Relaxed point defects in MgBeSe2 (I-42d)

Each is one defect in a periodic cell, named by the atoms that it adds and removes. Nearby atoms may have rearranged, and its site needn't be the most stable one. Unless it was free, the lattice is the bulk crystal's, which may come from another functional.

N in place of one Se atom (Be12Mg12NSe23, charge +1), loosely relaxed in r2SCAN:
48
Lattice="2.8222 -8.4665 -5.3575 2.8222 8.4665 -5.3575 8.4665 -2.8222 5.3575" pbc="T T T"
Mg 5.763 -2.734 -8.166
Be 8.786 -0.446 -7.667
Se 4.464 1.233 -6.868
Se 7.097 -1.244 -6.607
Se 3.904 -4.849 -6.351
Mg 2.904 2.754 -5.458
Mg 3.065 -8.01 -5.444
Be 5.659 0.049 -5.36
Mg 8.386 2.842 -5.355
Be 5.572 5.594 -5.393
Be 11.251 0.007 -5.336
Be 5.666 -5.813 -5.157
Mg 8.496 -2.934 -5.218
N 4.097 -6.216 -4.897
Se 12.59 -4.122 -4.073
Se 4.515 -1.409 -4.05
Se 10.146 -1.41 -3.988
Se 6.795 1.399 -3.972
Se 4.488 4.158 -3.992
Se 6.779 -4.311 -3.915
Mg 3.054 -5.58 -3.157
Be 11.416 -2.779 -2.699
Mg 2.858 -0.027 -2.669
Mg 8.42 5.522 -2.715
Mg 8.531 -5.649 -2.614
Be 5.639 -2.813 -2.639
Mg 8.483 0.005 -2.644
Be 5.64 2.772 -2.597
Be 11.253 2.865 -2.635
Se 9.699 -9.671 -1.415
Se 4.174 -3.994 -1.408
Se 9.95 -3.92 -1.367
Se 7.006 -7.3 -1.332
Se 7.058 -1.657 -1.311
Se 1.382 -1.586 -1.28
Se 9.907 1.663 -1.305
Se 7.053 3.934 -1.281
Se 4.219 1.622 -1.248
Be 8.491 -2.818 -0.009
Be 8.568 2.855 0.026
Mg 11.188 -5.579 0.085
Mg 5.721 0.023 0.077
Se 7.309 -4.251 1.295
Se 3.944 -1.43 1.315
Se 9.66 -1.427 1.332
Se 9.538 -7.018 1.358
Se 7.409 1.456 1.406
Be 8.361 -0.138 2.668

N in place of one Se atom (Be12Mg12NSe23, atomic moments summing to 0.6 μB), loosely relaxed in r2SCAN:
48
Lattice="2.8222 -8.4665 -5.3575 2.8222 8.4665 -5.3575 8.4665 -2.8222 5.3575" pbc="T T T"
Mg 5.622 -2.84 -8.079
Be 8.772 -0.38 -7.7
Se 4.362 1.194 -6.791
Se 4.193 -4.462 -6.722
Se 7.069 -1.202 -6.676
Mg 2.887 2.8 -5.42
Be 5.621 5.591 -5.376
Mg 8.435 -2.911 -5.265
Be 5.642 0.022 -5.347
Mg 8.426 2.842 -5.311
Mg 3.073 -8.191 -5.248
Be 5.313 -5.807 -5.214
N 4.156 -6.65 -4.451
Se 12.542 -4.146 -4.079
Se 6.707 -4.318 -3.992
Se 4.488 -1.41 -4.035
Se 10.139 -1.413 -4.019
Se 6.784 1.4 -3.972
Se 4.495 4.209 -4.002
Mg 3.055 -5.733 -2.983
Mg 8.472 -5.633 -2.701
Be 5.642 -2.84 -2.673
Be 11.362 -2.81 -2.703
Mg 2.83 0.004 -2.687
Mg 8.483 -0.003 -2.655
Be 5.598 2.795 -2.615
Mg 8.527 5.622 -2.638
Se 4.215 -4.013 -1.373
Se 9.899 -3.952 -1.379
Se 9.896 -9.595 -1.342
Se 7.054 -7.296 -1.309
Se 7.046 -1.665 -1.333
Se 1.424 -1.613 -1.278
Se 4.151 1.663 -1.269
Se 9.904 1.677 -1.336
Se 7.053 3.981 -1.326
Be 8.51 -8.459 0.032
Mg 11.267 -5.628 -0.023
Be 8.486 -2.811 -0.02
Mg 5.659 0.044 -0.018
Be 8.522 2.866 -0.004
Se 7.343 -4.238 1.33
Se 4 -1.424 1.338
Se 9.642 -1.395 1.307
Se 7.334 1.449 1.315
Se 9.645 -7.041 1.363
Be 8.501 -5.622 2.713
Be 8.464 0.027 2.657

Si in place of one Se atom (Be12Mg12Se23Si, charge -2), relaxed in r2SCAN:
48
Lattice="2.8222 -8.4665 -5.3575 2.8222 8.4665 -5.3575 8.4665 -2.8222 5.3575" pbc="T T T"
Mg 5.654 -2.767 -8.069
Se 4.241 -4.428 -6.748
Se 7.055 -1.17 -6.662
Se 4.205 1.142 -6.671
Mg 8.491 -2.801 -5.353
Be 5.622 -0.02 -5.359
Be 5.605 -5.652 -5.34
Mg 2.833 -2.845 -5.321
Mg 2.817 2.807 -5.349
Mg 2.91 -8.353 -5.245
Se 6.827 1.418 -4.064
Si 4.627 -7.05 -4.035
Se 12.417 -4.23 -4.049
Se 6.828 -4.149 -4.014
Se 4.445 -1.365 -3.966
Se 10.158 -1.417 -3.989
Se 4.49 4.239 -4.041
Mg 2.923 -5.769 -2.785
Be 5.617 -8.43 -2.721
Mg 8.391 -5.657 -2.684
Be 11.291 -2.856 -2.656
Be 5.628 -2.801 -2.668
Mg 8.454 -0.005 -2.694
Be 5.685 2.832 -2.729
Be 11.29 2.786 -2.702
Mg 2.763 0.053 -2.548
Se 9.878 -9.628 -1.365
Se 4.198 -3.942 -1.355
Se 4.29 1.743 -1.397
Se 7.075 3.997 -1.362
Se 7.115 -7.374 -1.301
Se 9.857 -4.004 -1.328
Se 1.346 -1.692 -1.346
Se 7.036 -1.629 -1.31
Se 9.856 1.651 -1.333
Mg 5.621 -5.673 -0.155
Be 8.52 -8.473 0.019
Be 2.816 -2.803 -0.024
Be 8.449 -2.835 0
Mg 5.543 0.028 0.024
Be 8.439 2.825 0.001
Se 7.296 -4.288 1.29
Se 9.594 -1.409 1.35
Se 7.268 1.419 1.331
Se 9.637 -7.078 1.375
Se 3.995 -1.483 1.36
Mg 5.695 -2.839 2.647
Be 8.446 0.029 2.69

Si in place of one Se atom (Be12Mg12Se23Si, charge +2), loosely relaxed in r2SCAN:
48
Lattice="2.8222 -8.4665 -5.3575 2.8222 8.4665 -5.3575 8.4665 -2.8222 5.3575" pbc="T T T"
Mg 5.663 -2.712 -8.122
Mg 5.56 2.892 -7.933
Be 8.59 0.155 -7.67
Se 4.256 1.11 -6.764
Se 4.197 -4.355 -6.745
Se 7.059 -1.099 -6.672
Be 5.796 -5.111 -5.585
Be 5.576 5.509 -5.487
Mg 8.478 -2.765 -5.356
Be 5.61 0.015 -5.361
Be 11.381 -0.061 -5.313
Si 5.09 -7.923 -4.337
Se 12.398 -4.247 -4.095
Se 4.426 4.177 -4.067
Se 6.801 -4.149 -3.974
Se 10.155 -1.416 -4.023
Se 4.481 -1.34 -3.979
Se 6.805 1.396 -4.025
Be 5.964 3.088 -3.023
Be 11.244 2.729 -2.754
Mg 8.5 -5.622 -2.693
Be 11.269 -2.856 -2.723
Be 5.621 -2.746 -2.662
Mg 2.702 -0.051 -2.681
Mg 8.465 -0.038 -2.675
Mg 8.466 5.658 -2.623
Se 1.393 -1.857 -1.476
Se 4.296 -4.041 -1.359
Se 9.849 1.634 -1.377
Se 6.996 3.968 -1.35
Se 9.929 -9.631 -1.346
Se 9.855 -3.936 -1.344
Se 7.023 -1.643 -1.314
Se 7.229 -7.264 -1.207
Se 3.708 1.418 -0.769
Mg 11.294 5.474 -0.151
Mg 11.248 -0.07 -0.084
Mg 5.708 -5.654 0.033
Mg 11.267 -5.546 0.027
Be 8.441 -2.812 0.002
Be 8.467 2.77 -0.04
Mg 5.66 -0.059 0.111
Se 9.672 -7.084 1.306
Se 3.79 -1.463 1.269
Se 9.613 -1.4 1.332
Se 7.307 1.411 1.331
Se 7.295 -4.208 1.364
Be 8.47 -0.001 2.644

Si in place of one Se atom (Be12Mg12Se23Si, charge +4), loosely relaxed in r2SCAN:
48
Lattice="2.8222 -8.4665 -5.3575 2.8222 8.4665 -5.3575 8.4665 -2.8222 5.3575" pbc="T T T"
Mg 5.713 -2.629 -8.008
Be 8.746 -0.356 -7.576
Se 4.372 1.097 -6.765
Se 4.26 -4.424 -6.679
Se 7.08 -1.163 -6.517
Be 11.303 -0.001 -5.261
Be 5.624 5.618 -5.306
Mg 8.492 -2.872 -5.218
Be 5.627 0.023 -5.233
Mg 8.447 2.795 -5.165
Si 5.28 -5.751 -4.9
Se 12.38 -4.294 -3.952
Se 10.157 -1.41 -3.958
Se 6.744 -4.253 -3.856
Se 4.492 -1.431 -3.929
Se 6.724 1.393 -3.863
Se 4.333 4.076 -3.861
Mg 2.891 -5.615 -2.682
Be 11.303 -2.806 -2.664
Be 2.783 2.816 -2.71
Mg 8.493 -5.705 -2.579
Mg 2.781 -0.178 -2.582
Mg 8.451 -0.035 -2.637
Be 5.715 2.85 -2.572
Be 11.29 2.774 -2.633
Mg 8.459 5.622 -2.621
Be 5.573 -2.82 -2.519
Se 9.884 -9.593 -1.285
Se 9.872 -3.94 -1.331
Se 7.037 -1.679 -1.264
Se 9.847 1.661 -1.341
Se 7.047 -7.298 -1.215
Se 4.213 -4.034 -1.2
Se 1.379 -1.746 -1.213
Se 7.04 3.972 -1.248
Se 4.011 1.675 -1.139
Mg 11.326 -0.054 -0.266
Be 8.356 -2.98 -0.082
Mg 11.038 5.456 -0.129
Be 8.458 2.763 0.024
Mg 11.208 -5.515 0.104
Mg 5.658 -0.094 0.138
Se 9.67 -7.065 1.379
Se 7.36 -4.22 1.429
Se 3.889 -1.431 1.431
Se 7.293 1.389 1.375
Se 9.807 -1.29 1.48
Be 8.391 -0.001 2.705

Si in place of one Se atom (Be12Mg12Se23Si, charge -1, atomic moments summing to 0.4 μB), relaxed in r2SCAN:
48
Lattice="2.8222 -8.4665 -5.3575 2.8222 8.4665 -5.3575 8.4665 -2.8222 5.3575" pbc="T T T"
Mg 5.623 0.134 -10.584
Mg 5.634 2.652 -8.171
Mg 5.673 -2.794 -8.077
Se 4.259 -4.456 -6.759
Se 7.077 -1.185 -6.677
Se 4.213 1.111 -6.67
Be 5.668 -5.657 -5.406
Mg 2.84 -2.856 -5.362
Mg 8.499 -2.822 -5.352
Be 5.649 -0.043 -5.362
Mg 2.824 2.805 -5.361
Se 6.828 1.395 -4.055
Se 4.504 4.221 -4.053
Si 4.702 -7.065 -4.042
Se 6.83 -4.203 -4.036
Se 12.416 -4.245 -4.029
Se 4.471 -1.416 -4.003
Se 10.161 -1.42 -3.993
Be 5.675 -8.466 -2.677
Mg 8.422 -5.673 -2.694
Be 5.633 -2.85 -2.694
Be 11.278 -2.866 -2.656
Mg 2.797 0.012 -2.652
Mg 8.462 -0.018 -2.682
Be 5.681 2.812 -2.735
Be 11.296 2.828 -2.663
Se 9.87 -9.6 -1.361
Se 4.193 -4.028 -1.41
Se 4.28 1.693 -1.416
Se 7.07 3.979 -1.365
Se 7.097 -7.348 -1.298
Se 9.856 -4.017 -1.335
Se 7.035 -1.675 -1.338
Se 1.372 -1.627 -1.3
Se 9.872 1.655 -1.338
Mg 5.639 -5.655 -0.069
Be 8.496 -8.455 0.026
Be 2.823 -2.838 -0.044
Be 8.452 -2.842 -0.011
Mg 5.592 0.002 -0.012
Be 8.45 2.815 -0.013
Se 7.308 -4.262 1.319
Se 4.004 -1.48 1.324
Se 9.601 -1.417 1.327
Se 7.286 1.405 1.315
Se 9.634 -7.051 1.371
Mg 5.68 -2.832 2.667
Be 8.465 0.02 2.668

Si in place of one Se atom (Be12Mg12Se23Si, charge +1, atomic moments summing to 0.4 μB), relaxed in r2SCAN:
48
Lattice="2.8222 -8.4665 -5.3575 2.8222 8.4665 -5.3575 8.4665 -2.8222 5.3575" pbc="T T T"
Mg 5.659 -2.819 -8.083
Be 8.542 -0.219 -8.035
Se 4.378 1.186 -6.902
Se 4.143 -4.322 -6.712
Se 7.046 -1.205 -6.696
Mg 8.469 -2.824 -5.37
Be 5.632 0.026 -5.443
Be 5.649 5.532 -5.387
Be 5.382 -5.227 -5.186
Si 4.881 -7.251 -4.202
Se 12.41 -4.291 -4.06
Se 10.151 -1.407 -4.071
Se 6.861 1.398 -4.091
Se 4.461 -1.266 -3.981
Se 4.457 4.133 -4.045
Se 6.779 -4.09 -3.933
Mg 3.002 -5.599 -2.983
Be 6.01 3.048 -3.027
Mg 8.466 -5.606 -2.68
Be 11.315 -2.805 -2.749
Mg 8.475 -0.034 -2.691
Be 11.297 2.753 -2.709
Be 5.62 -2.701 -2.626
Mg 2.699 -0.015 -2.606
Mg 8.563 5.517 -2.585
Se 7.093 -7.372 -1.421
Se 4.247 -4.007 -1.401
Se 9.854 -3.867 -1.384
Se 9.887 1.612 -1.367
Se 9.941 -9.644 -1.328
Se 1.4 -1.777 -1.333
Se 7.013 -1.577 -1.279
Se 7.013 3.877 -1.307
Se 3.626 1.433 -0.637
Mg 5.723 -5.659 -0.105
Mg 11.343 -0.102 -0.136
Be 8.499 -8.474 -0.038
Mg 11.235 -5.475 0.007
Be 8.454 -2.77 0.007
Be 8.478 2.713 -0.017
Mg 11.252 5.523 -0.039
Mg 5.586 -0.093 0.222
Se 9.642 -7.043 1.263
Se 7.351 -4.27 1.313
Se 9.652 -1.369 1.339
Se 4.016 -1.685 1.426
Se 7.291 1.404 1.363
Be 8.473 0.02 2.682

Si in place of one Se atom (Be12Mg12Se23Si, charge +3, atomic moments summing to 0.5 μB), relaxed in r2SCAN:
48
Lattice="2.8222 -8.4665 -5.3575 2.8222 8.4665 -5.3575 8.4665 -2.8222 5.3575" pbc="T T T"
Mg 5.633 -2.777 -8.123
Mg 5.416 3.039 -7.852
Be 8.634 -0.15 -7.677
Se 4.255 1.126 -6.764
Se 4.201 -4.404 -6.728
Se 7.018 -1.163 -6.681
Be 5.815 -5.126 -5.592
Be 5.569 5.514 -5.456
Be 5.61 0.028 -5.368
Mg 8.461 -2.792 -5.313
Be 11.335 -0.024 -5.325
Si 5.27 -7.974 -4.512
Se 12.393 -4.245 -4.058
Se 4.444 4.173 -4.067
Se 6.779 -4.194 -3.954
Se 4.492 -1.357 -4.008
Se 10.151 -1.403 -4.034
Se 6.81 1.388 -4.031
Be 5.991 3.084 -3.031
Mg 8.512 -5.632 -2.685
Be 11.258 -2.829 -2.716
Be 5.615 -2.744 -2.672
Mg 2.718 -0.068 -2.749
Mg 8.484 -0.019 -2.676
Be 11.217 2.781 -2.738
Mg 8.54 5.596 -2.549
Se 9.858 -3.937 -1.355
Se 1.398 -1.776 -1.409
Se 9.865 1.653 -1.362
Se 9.931 -9.599 -1.321
Se 7.142 -7.303 -1.303
Se 4.278 -3.995 -1.34
Se 7.047 -1.659 -1.348
Se 6.989 3.961 -1.332
Se 3.811 1.414 -0.846
Mg 11.234 -0.077 -0.066
Mg 11.201 5.495 -0.122
Mg 5.684 -5.668 0.003
Mg 11.281 -5.548 -0.006
Be 8.446 -2.82 -0.016
Be 8.476 2.776 -0.034
Mg 5.772 -0.07 0.1
Se 9.617 -7.011 1.276
Se 7.284 -4.213 1.336
Se 3.866 -1.454 1.311
Se 9.598 -1.413 1.332
Se 7.336 1.423 1.352
Be 8.484 -0.01 2.645

Si in place of one Se atom (Be24Mg24Se47Si, atomic moments summing to 0.8 μB), relaxed in r2SCAN:
96
Lattice="-8.4665 -8.4665 -5.3575 8.4665 -8.4665 -5.3575 5.6443 -5.6443 10.715" pbc="T T T"
Mg -0.018 -14.095 -8.017
Se -4.226 -12.444 -6.697
Se 1.418 -12.444 -6.69
Se 1.393 -18.15 -6.616
Mg -2.814 -14.112 -5.356
Be -0.004 -11.288 -5.351
Be 5.644 -11.301 -5.352
Mg 2.822 -14.122 -5.342
Be -5.633 -11.291 -5.346
Mg 2.822 -8.47 -5.346
Se 4.49 -18.346 -4.019
Se 1.148 -15.527 -4.006
Se -1.152 -12.701 -4.012
Se 4.489 -12.701 -4.005
Se -4.503 -9.875 -4.002
Se 1.15 -9.88 -4.011
Se 6.801 -9.89 -4.012
Si -6.582 -7.054 -4.015
Se -1.169 -7.054 -4.012
Se 4.498 -7.056 -4.015
Mg 2.823 -16.939 -2.677
Be -0.002 -14.115 -2.671
Be 5.653 -14.11 -2.673
Mg -2.82 -11.283 -2.677
Mg 2.82 -11.288 -2.671
Mg 8.475 -11.298 -2.67
Be -0.004 -8.462 -2.677
Be 5.651 -8.472 -2.682
Mg -2.849 -5.656 -2.671
Mg 2.826 -5.641 -2.683
Be -5.701 -8.522 -2.57
Se 4.254 -20.9 -1.324
Se -1.413 -15.263 -1.33
Se 4.237 -15.27 -1.344
Se 1.41 -12.961 -1.335
Se 7.065 -12.964 -1.329
Se -1.408 -9.617 -1.334
Se 4.243 -9.617 -1.344
Se -4.239 -7.33 -1.309
Se 1.418 -7.311 -1.345
Se 7.069 -7.329 -1.339
Se -1.418 -3.974 -1.349
Be 2.829 -19.753 0.01
Mg 5.654 -16.937 -0.006
Be -2.82 -14.106 0.002
Be 2.83 -14.114 -0.005
Be 8.471 -14.122 0.014
Mg 0.002 -11.287 0.004
Mg 5.652 -11.291 -0.002
Mg 11.295 -11.331 0.04
Be -2.814 -8.467 0.013
Be 2.831 -8.464 -0.009
Be 8.461 -8.485 0.031
Mg 0.003 -5.635 -0.016
Mg -0.011 -0.025 -0.004
Se 3.979 -18.336 1.342
Se 1.671 -15.52 1.336
Se 7.307 -15.527 1.349
Se -1.667 -12.698 1.341
Se 3.987 -12.703 1.332
Se 1.684 -9.874 1.325
Se 3.981 -7.053 1.335
Se -1.662 -7.038 1.328
Se 1.668 -4.235 1.336
Se 9.616 -12.723 1.375
Se 7.3 -9.883 1.363
Mg 0.024 -8.435 2.645
Be 2.824 -16.924 2.685
Be 8.469 -16.936 2.679
Mg 0.002 -14.105 2.677
Mg 5.644 -14.111 2.688
Mg 11.297 -14.122 2.704
Be -2.819 -11.275 2.667
Be 2.836 -11.285 2.661
Be 8.461 -11.295 2.696
Mg 5.635 -8.464 2.694
Be 2.826 -5.643 2.677
Se -1.413 -10.08 3.949
Se 4.227 -15.774 4.031
Se 9.877 -15.788 4.033
Se 1.416 -12.426 3.986
Se 7.054 -12.446 4.035
Se 4.228 -10.136 4.025
Se 9.883 -10.144 4.026
Se 1.423 -6.796 4.025
Se 4.238 -4.495 4.015
Be -0.043 -11.238 5.26
Mg 2.796 -14.097 5.36
Be 5.636 -11.292 5.366
Mg 2.823 -8.469 5.371
Mg 8.469 -8.469 5.358
Se 1.146 -9.876 6.693
Se 6.796 -9.875 6.697
Se 4.493 -7.049 6.701
Be 5.641 -8.465 8.035
Se 7.067 -7.319 9.38

Ge in place of one Se atom (Be12GeMg12Se23, charge -2), loosely relaxed in r2SCAN:
48
Lattice="2.8222 -8.4665 -5.3575 2.8222 8.4665 -5.3575 8.4665 -2.8222 5.3575" pbc="T T T"
Mg 5.657 -2.763 -8.074
Se 4.242 -4.423 -6.752
Se 7.055 -1.173 -6.658
Se 4.205 1.14 -6.67
Mg 8.496 -2.802 -5.351
Be 5.621 -0.02 -5.357
Be 5.611 -5.64 -5.349
Mg 2.833 -2.843 -5.32
Mg 2.908 -8.356 -5.249
Se 12.416 -4.229 -4.051
Se 6.829 1.418 -4.065
Ge 4.63 -7.052 -4.036
Se 6.829 -4.144 -4.013
Se 4.442 -1.361 -3.963
Se 10.159 -1.416 -3.987
Se 4.49 4.238 -4.043
Mg 2.922 -5.768 -2.782
Be 5.623 -8.443 -2.711
Mg 8.387 -5.659 -2.685
Be 11.29 -2.857 -2.656
Be 5.627 -2.797 -2.668
Mg 8.453 -0.005 -2.693
Be 5.687 2.833 -2.732
Be 11.29 2.783 -2.703
Mg 2.758 0.058 -2.541
Se 9.879 -9.628 -1.366
Se 4.197 -3.94 -1.355
Se 4.291 1.75 -1.4
Se 7.076 3.997 -1.363
Se 7.117 -7.379 -1.299
Se 9.856 -4.005 -1.329
Se 1.344 -1.695 -1.347
Se 7.033 -1.627 -1.308
Se 9.855 1.65 -1.332
Mg 5.62 -5.675 -0.16
Be 8.522 -8.474 0.021
Be 2.815 -2.804 -0.024
Be 8.448 -2.835 0
Mg 5.536 0.031 0.028
Mg 11.283 -0.016 0.008
Be 8.438 2.824 0.001
Se 7.296 -4.291 1.287
Se 9.592 -1.409 1.35
Se 7.266 1.42 1.33
Se 9.639 -7.079 1.376
Se 3.996 -1.489 1.363
Mg 5.699 -2.842 2.646
Be 8.446 0.03 2.689

Ge in place of one Se atom (Be12GeMg12Se23), relaxed in r2SCAN:
48
Lattice="2.8222 -8.4665 -5.3575 2.8222 8.4665 -5.3575 8.4665 -2.8222 5.3575" pbc="T T T"
Mg 5.642 -2.81 -8.022
Mg 5.769 2.599 -7.975
Be 8.364 0.169 -7.689
Se 4.261 -4.507 -6.67
Se 7.036 -1.191 -6.576
Se 4.231 1.091 -6.65
Be 5.818 -5.697 -5.427
Mg 2.841 -2.863 -5.305
Mg 8.508 -2.84 -5.307
Be 5.619 -0.038 -5.282
Be 11.342 -0.046 -5.291
Ge 4.8 -7.319 -4.259
Se 4.491 4.286 -4.062
Se 12.425 -4.255 -4.018
Se 6.832 -4.228 -3.999
Se 4.466 -1.417 -3.95
Se 10.16 -1.44 -3.964
Se 6.834 1.418 -4.049
Be 5.72 2.888 -2.783
Mg 8.456 -5.655 -2.652
Be 5.648 -2.833 -2.667
Mg 8.451 -0.023 -2.678
Be 11.278 2.753 -2.721
Be 11.284 -2.879 -2.644
Mg 2.798 0.049 -2.64
Se 1.35 -1.7 -1.451
Se 4.347 1.752 -1.491
Se 9.836 -9.608 -1.402
Se 9.856 1.654 -1.358
Se 7.087 4.061 -1.413
Se 4.225 -3.987 -1.337
Se 9.879 -4.013 -1.289
Se 7.03 -1.665 -1.297
Se 7.128 -7.297 -1.197
Be 2.712 -2.787 -0.099
Mg 5.634 0.1 -0.057
Mg 11.241 5.616 -0.055
Mg 5.666 -5.61 0.015
Be 8.475 -2.82 0.015
Mg 11.297 0.01 -0.019
Be 8.465 2.851 -0.035
Se 3.68 -1.09 1.202
Se 7.302 -4.207 1.349
Se 9.619 -1.38 1.336
Se 7.304 1.447 1.322
Se 9.713 -7.168 1.408
Mg 5.571 -2.7 2.572
Be 8.476 0.03 2.677

Ge in place of one Se atom (Be12GeMg12Se23, charge +2), loosely relaxed in r2SCAN:
48
Lattice="2.8222 -8.4665 -5.3575 2.8222 8.4665 -5.3575 8.4665 -2.8222 5.3575" pbc="T T T"
Ge 6.644 0.593 -8.538
Mg 5.564 -2.881 -8.214
Mg 5.654 3.159 -7.689
Be 8.705 0.021 -7.606
Se 4.395 1.03 -6.916
Se 4.207 -4.479 -6.721
Se 6.994 -1.244 -6.715
Be 5.929 -5.26 -5.727
Mg 2.83 -2.784 -5.363
Mg 8.586 -2.933 -5.334
Be 5.643 -0.036 -5.322
Se 12.24 -4.4 -4.087
Se 6.794 1.417 -4.105
Se 4.488 4.218 -4.131
Se 6.777 -4.238 -4.016
Se 4.473 -1.376 -4.01
Se 10.168 -1.421 -4.048
Be 11.22 -2.926 -2.782
Mg 8.477 0.021 -2.758
Be 5.639 2.82 -2.787
Mg 8.506 -5.669 -2.702
Be 5.676 -2.717 -2.679
Mg 2.771 0.04 -2.71
Se 7.047 3.955 -1.467
Se 9.868 -3.966 -1.351
Se 7.088 -1.6 -1.376
Se 4.231 1.694 -1.407
Se 9.878 1.669 -1.426
Se 9.937 -9.618 -1.34
Se 1.422 -1.627 -1.343
Se 4.373 -3.778 -1.177
Se 7.213 -7.231 -1.134
Mg 11.295 0.001 -0.142
Be 8.362 2.702 -0.105
Be 8.469 -2.787 -0.039
Mg 5.604 0.003 -0.041
Mg 11.059 5.434 -0.049
Be 8.614 -8.493 0.075
Mg 5.703 -5.571 0.086
Be 2.79 -2.703 0.051
Se 9.671 -1.379 1.243
Se 7.264 1.339 1.3
Se 9.72 -7.047 1.402
Se 7.365 -4.147 1.371
Se 3.852 -1.207 1.416
Mg 5.625 -2.739 2.642
Be 8.486 -0.036 2.602
Be 8.493 -5.604 2.67

Ge in place of one Se atom (Be12GeMg12Se23, charge +4), loosely relaxed in r2SCAN:
48
Lattice="2.8222 -8.4665 -5.3575 2.8222 8.4665 -5.3575 8.4665 -2.8222 5.3575" pbc="T T T"
Ge 5.79 0.452 -8.712
Mg 5.699 -2.96 -8.091
Be 8.824 -0.25 -7.675
Mg 5.134 3.6 -7.276
Se 7.018 -1.092 -6.785
Se 4.246 -4.504 -6.689
Se 4.295 1.17 -6.724
Be 5.963 -5.277 -5.678
Be 11.364 -0.077 -5.352
Mg 8.546 -2.907 -5.301
Mg 2.904 -2.784 -5.329
Be 5.686 0.031 -5.253
Se 4.589 4.219 -4.14
Se 6.809 -4.235 -3.997
Se 4.551 -1.371 -4.002
Se 10.149 -1.411 -4.032
Se 6.878 1.417 -4.034
Se 12.533 -4.156 -3.936
Be 5.747 2.834 -2.762
Mg 8.532 -5.641 -2.702
Be 5.719 -2.721 -2.671
Mg 2.888 0.036 -2.656
Mg 8.5 -0.008 -2.688
Be 11.153 -2.797 -2.641
Se 9.904 -9.67 -1.367
Se 1.515 -1.742 -1.418
Se 9.96 1.708 -1.385
Se 4.326 1.757 -1.403
Se 7.164 4.072 -1.444
Se 7.161 -7.279 -1.278
Se 9.891 -3.985 -1.304
Se 7.122 -1.624 -1.309
Se 4.435 -3.856 -1.216
Mg 10.486 4.796 -1.046
Be 8.375 2.687 -0.189
Mg 5.755 0.125 -0.059
Be 8.503 -2.805 -0.002
Be 2.917 -2.733 0.018
Mg 5.73 -5.639 0.058
Mg 11.169 0.038 0.123
Se 3.884 -1.131 1.235
Se 9.707 -7.108 1.27
Se 7.416 1.456 1.341
Se 7.366 -4.18 1.41
Se 9.651 -1.455 1.368
Mg 5.557 -2.615 2.411
Be 8.582 -5.695 2.523
Be 8.522 -0.06 2.666

Ge in place of one Se atom (Be12GeMg12Se23, charge -1, atomic moments summing to 0.5 μB), relaxed in r2SCAN:
48
Lattice="2.8222 -8.4665 -5.3575 2.8222 8.4665 -5.3575 8.4665 -2.8222 5.3575" pbc="T T T"
Mg 5.618 0.148 -10.581
Mg 5.63 2.664 -8.156
Mg 5.674 -2.777 -8.07
Se 4.258 -4.442 -6.756
Se 7.079 -1.176 -6.661
Se 4.212 1.118 -6.657
Be 5.674 -5.629 -5.406
Mg 2.844 -2.844 -5.35
Mg 2.825 2.815 -5.352
Mg 8.504 -2.812 -5.34
Be 5.648 -0.032 -5.347
Ge 4.706 -7.055 -4.032
Se 6.835 -4.19 -4.024
Se 12.417 -4.231 -4.021
Se 4.467 -1.399 -3.987
Se 10.162 -1.411 -3.98
Se 6.83 1.405 -4.045
Se 4.502 4.233 -4.044
Mg 8.42 -5.664 -2.681
Be 5.632 -2.837 -2.686
Mg 8.463 -0.008 -2.671
Be 5.683 2.826 -2.729
Be 11.296 2.836 -2.652
Be 5.682 -8.466 -2.65
Be 11.277 -2.858 -2.644
Mg 2.796 0.03 -2.636
Se 9.869 -9.583 -1.353
Se 4.195 -4.017 -1.4
Se 4.283 1.713 -1.408
Se 7.07 3.99 -1.357
Se 7.098 -7.339 -1.281
Se 9.854 -4.006 -1.321
Se 7.03 -1.662 -1.328
Se 1.371 -1.615 -1.292
Se 9.871 1.664 -1.326
Mg 5.64 -5.644 -0.058
Be 8.499 -8.445 0.041
Be 2.82 -2.83 -0.037
Be 8.451 -2.826 0
Mg 5.588 0.017 0
Be 8.45 2.829 -0.003
Se 7.314 -4.254 1.326
Se 4.002 -1.474 1.33
Se 9.605 -1.404 1.338
Se 7.283 1.421 1.322
Se 9.637 -7.037 1.381
Mg 5.685 -2.823 2.674
Be 8.462 0.033 2.672

Ge in place of one Se atom (Be12GeMg12Se23, charge +1, atomic moments summing to 0.5 μB), relaxed in r2SCAN:
48
Lattice="2.8222 -8.4665 -5.3575 2.8222 8.4665 -5.3575 8.4665 -2.8222 5.3575" pbc="T T T"
Mg 5.66 -2.822 -8.045
Mg 5.574 2.859 -7.815
Be 8.415 0.009 -7.624
Se 4.24 -4.505 -6.728
Se 4.243 1.091 -6.653
Se 7.036 -1.262 -6.537
Be 5.731 -5.699 -5.572
Mg 2.835 -2.857 -5.354
Be 5.636 -0.044 -5.283
Be 11.328 -0.039 -5.268
Mg 8.492 2.855 -5.3
Mg 8.48 -2.919 -5.242
Ge 4.955 -7.337 -4.126
Se 4.51 4.287 -4.075
Se 6.737 -4.352 -3.992
Se 12.449 -4.241 -4.013
Se 4.474 -1.451 -3.992
Se 10.159 -1.452 -3.968
Se 6.83 1.41 -4.041
Be 5.718 2.885 -2.782
Be 11.286 -2.868 -2.651
Be 5.636 -2.844 -2.685
Mg 2.813 0.037 -2.747
Mg 8.48 -0.006 -2.685
Mg 8.456 -5.697 -2.647
Se 4.317 1.716 -1.525
Se 9.868 -9.572 -1.365
Se 7.048 -1.678 -1.359
Se 1.396 -1.632 -1.416
Se 9.879 1.68 -1.358
Se 7.076 4.048 -1.395
Se 9.869 -4.019 -1.325
Se 4.252 -3.94 -1.281
Se 7.109 -7.315 -1.179
Be 2.738 -2.757 -0.061
Mg 5.677 0.088 -0.119
Mg 11.195 5.601 -0.106
Be 8.465 -2.823 -0.022
Mg 11.288 0.015 -0.013
Be 8.477 2.854 -0.045
Se 3.766 -1.1 1.234
Se 9.6 -1.384 1.297
Se 7.304 1.446 1.296
Se 9.667 -7.089 1.395
Se 7.298 -4.169 1.362
Mg 5.592 -2.701 2.639
Be 8.469 0.031 2.627
Be 8.442 -5.634 2.665
